Relaxed structures: Pnnm PtGe2(101) on Fm-3m Cu(100)

2 cells of PtGe2(101) on 13 of Cu(100), with [11-1] along [015]; the film is strained by +3.5% and −0.5% in the plane and −1.2% along its normal. The learned potential PET-MAD placed the film on the substrate, for up to three pairs of terminations. DFT then relaxed up to 6 Å on each side of the interface, with the rest of the substrate held and the rest of the film rigid, and the same atoms of each slab alone.

The interface (91 Cu, 40 Ge and 20 Pt atoms), relaxed in r2SCAN+rVV10:
151
Lattice="-7.5718 -5.0479 0 5.0479 -7.5718 0 0 0 38.4" pbc="T T F"
Cu -2.524 -10.097 7.539
Cu 0 -10.097 7.539
Cu -5.048 -7.573 7.539
Cu -2.524 -7.573 7.539
Cu 0 -7.573 7.539
Cu 2.524 -7.573 7.539
Cu -5.048 -5.049 7.539
Cu -2.524 -5.049 7.539
Cu 0 -5.049 7.539
Cu 2.524 -5.049 7.539
Cu -2.524 -2.525 7.539
Cu 0 -2.525 7.539
Cu 0 -0.001 7.539
Cu -1.263 -11.359 9.257
Cu -3.787 -8.835 9.257
Cu -1.263 -8.835 9.257
Cu 1.261 -8.835 9.257
Cu -6.31 -6.311 9.257
Cu -3.787 -6.311 9.257
Cu -1.263 -6.311 9.257
Cu 1.261 -6.311 9.257
Cu 3.785 -6.311 9.257
Cu -3.787 -3.787 9.257
Cu -1.263 -3.787 9.257
Cu 1.261 -3.787 9.257
Cu -1.263 -1.263 9.257
Cu -2.523 -10.095 11.035
Cu 0.001 -10.095 11.035
Cu -5.047 -7.571 11.035
Cu -2.523 -7.571 11.035
Cu 0.001 -7.571 11.035
Cu 2.525 -7.571 11.035
Cu -7.571 -5.047 11.035
Cu -5.047 -5.047 11.035
Cu -2.523 -5.047 11.035
Cu 0.001 -5.047 11.035
Cu 2.525 -5.047 11.035
Cu -2.523 -2.523 11.035
Cu 0.001 -2.523 11.035
Cu -1.262 -11.358 12.789
Cu -3.786 -8.834 12.789
Cu -1.262 -8.834 12.789
Cu 1.262 -8.834 12.789
Cu -6.31 -6.31 12.789
Cu -3.786 -6.31 12.789
Cu -1.262 -6.31 12.789
Cu 1.262 -6.31 12.789
Cu 3.786 -6.31 12.789
Cu -3.786 -3.786 12.789
Cu -1.262 -3.786 12.789
Cu 1.262 -3.786 12.789
Cu -1.262 -1.262 12.789
Cu -5.065 -7.586 14.533
Cu -2.507 -7.563 14.548
Cu 5.015 -7.585 14.544
Cu -5.055 -5.043 14.537
Cu -2.506 -5.036 14.55
Cu -2.527 -10.095 14.555
Cu 0.009 -10.075 14.561
Cu 0.021 -7.557 14.564
Cu 2.517 -7.573 14.585
Cu 0.002 -5.055 14.576
Cu 2.51 -5.075 14.578
Cu -2.512 -2.507 14.572
Cu -0.022 -2.541 14.581
Cu -3.796 -6.307 16.245
Cu -1.302 -11.383 16.27
Cu -3.781 -8.825 16.274
Cu -1.219 -8.784 16.299
Cu -6.34 -6.313 16.279
Cu -3.777 -3.766 16.27
Cu 1.261 -3.821 16.332
Cu 1.295 -8.816 16.402
Cu -1.245 -6.293 16.371
Cu 1.229 -6.341 16.411
Cu 3.774 -6.329 16.365
Cu -1.27 -3.802 16.379
Cu -1.281 -1.255 16.393
Cu 0.008 -10.177 17.962
Cu -2.458 -10.01 17.977
Cu -4.98 -7.522 18.02
Cu -5.147 -5.065 18.002
Cu -2.672 -5.042 18.017
Cu 0.071 -2.542 18.027
Cu -2.546 -7.521 18.062
Cu 2.575 -5.017 18.075
Cu 5.009 -7.578 18.207
Cu 2.489 -7.548 18.24
Cu -0.044 -7.675 18.312
Cu -0.009 -5.127 18.264
Cu -2.48 -2.495 18.28
Ge 1.534 -3.538 19.914
Ge -3.153 -10.772 20.067
Ge -1.79 -4.318 20.085
Ge 0.405 -9.804 20.218
Pt -1.808 -8.591 20.268
Pt -4.275 -4.72 20.348
Pt 1.911 -6.003 20.352
Pt -0.569 -2.183 20.424
Ge -3.905 -7.203 20.452
Ge -0.544 -6.428 20.583
Ge -6.737 -5.18 20.611
Ge 2.376 -8.435 20.67
Ge -1.066 -9.553 22.521
Ge 3.044 -5.341 22.508
Ge 0.224 -3.239 22.544
Ge -3.221 -4.083 22.556
Pt -3.248 -8.231 22.834
Pt 0.533 -5.748 22.886
Pt -5.755 -4.474 22.885
Pt -1.959 -1.888 22.929
Ge 0.903 -8.205 23.305
Ge 4.38 -7.326 23.283
Ge -5.372 -6.943 23.282
Ge -1.947 -6.112 23.278
Ge -2.361 -9.283 25.032
Ge -1.099 -2.973 25.032
Ge 1.731 -5.09 25.057
Ge -4.579 -3.828 25.057
Pt -2.025 -11.766 25.459
Pt 1.758 -9.241 25.459
Pt -4.552 -7.979 25.459
Pt -0.763 -5.456 25.459
Ge -0.43 -7.936 25.885
Ge 3.053 -7.089 25.86
Ge -3.257 -5.827 25.86
Ge 0.832 -1.626 25.885
Ge -0.892 -11.112 27.697
Ge -3.757 -9.023 27.679
Ge 0.37 -4.802 27.697
Ge -2.495 -2.713 27.679
Pt 0.434 -8.994 28.043
Pt 4.226 -6.435 28.043
Pt -2.084 -5.173 28.043
Pt 1.696 -2.684 28.043
Ge -1.76 -7.657 28.359
Ge 1.696 -6.833 28.36
Ge -4.614 -5.571 28.36
Ge -0.498 -1.348 28.359
Ge -2.429 -10.754 30.451
Ge 0.991 -10.023 30.45
Pt -1.096 -8.606 30.521
Pt 2.671 -6.208 30.526
Pt -3.639 -4.946 30.526
Ge -1.167 -4.444 30.451
Ge 2.253 -3.713 30.45
Pt 0.166 -2.296 30.521
Ge 3.116 -8.629 30.863
Ge -3.194 -7.367 30.863
Ge 0.257 -6.547 30.855
Ge -6.053 -5.285 30.855

The strained slab of Pnnm PtGe2(101) alone (40 Ge and 20 Pt atoms), relaxed in r2SCAN+rVV10:
60
Lattice="-7.5718 -5.0479 0 5.0479 -7.5718 0 0 0 24" pbc="T T F"
Ge -2.02 -10.919 6.769
Ge -4.869 -8.766 6.771
Pt -0.731 -8.774 6.793
Pt 3.065 -6.194 6.796
Pt -3.245 -4.932 6.796
Ge -0.758 -4.609 6.769
Ge -3.607 -2.457 6.771
Pt 0.53 -2.464 6.793
Ge -2.819 -7.369 6.992
Ge 0.597 -6.689 6.995
Ge -5.713 -5.427 6.995
Ge -1.557 -1.059 6.992
Ge -1.073 -9.571 9.078
Ge 3.048 -5.328 9.084
Ge -3.262 -4.066 9.084
Ge 0.189 -3.261 9.078
Pt -3.269 -8.212 9.403
Pt 0.506 -5.741 9.405
Pt -5.804 -4.479 9.405
Pt -2.007 -1.902 9.403
Ge 0.916 -8.198 9.803
Ge 4.365 -7.361 9.79
Ge -5.394 -6.936 9.803
Ge -1.944 -6.099 9.79
Ge -2.407 -9.274 11.573
Ge 1.684 -5.081 11.597
Ge -4.625 -3.819 11.597
Ge -1.145 -2.964 11.573
Pt -2.072 -11.757 11.999
Pt 1.712 -9.232 11.999
Pt -4.598 -7.97 11.999
Pt -0.81 -5.447 11.999
Ge -0.477 -7.927 12.426
Ge 3.006 -7.08 12.401
Ge -3.304 -5.818 12.401
Ge 0.785 -1.617 12.426
Ge -0.938 -11.103 14.238
Ge -3.803 -9.014 14.219
Ge 0.324 -4.793 14.238
Ge -2.541 -2.704 14.219
Pt 0.388 -8.985 14.584
Pt 4.179 -6.426 14.584
Pt -2.13 -5.164 14.584
Pt 1.65 -2.675 14.584
Ge -1.807 -7.648 14.899
Ge 1.65 -6.824 14.9
Ge -4.66 -5.562 14.9
Ge -0.545 -1.339 14.899
Ge -2.476 -10.745 16.992
Ge 0.945 -10.014 16.991
Ge -1.214 -4.435 16.992
Ge 2.207 -3.704 16.991
Pt -1.142 -8.597 17.062
Pt 2.625 -6.2 17.066
Pt -3.685 -4.938 17.066
Pt 0.12 -2.288 17.062
Ge 3.07 -8.62 17.404
Ge -3.24 -7.358 17.404
Ge 0.211 -6.538 17.396
Ge -6.099 -5.277 17.396
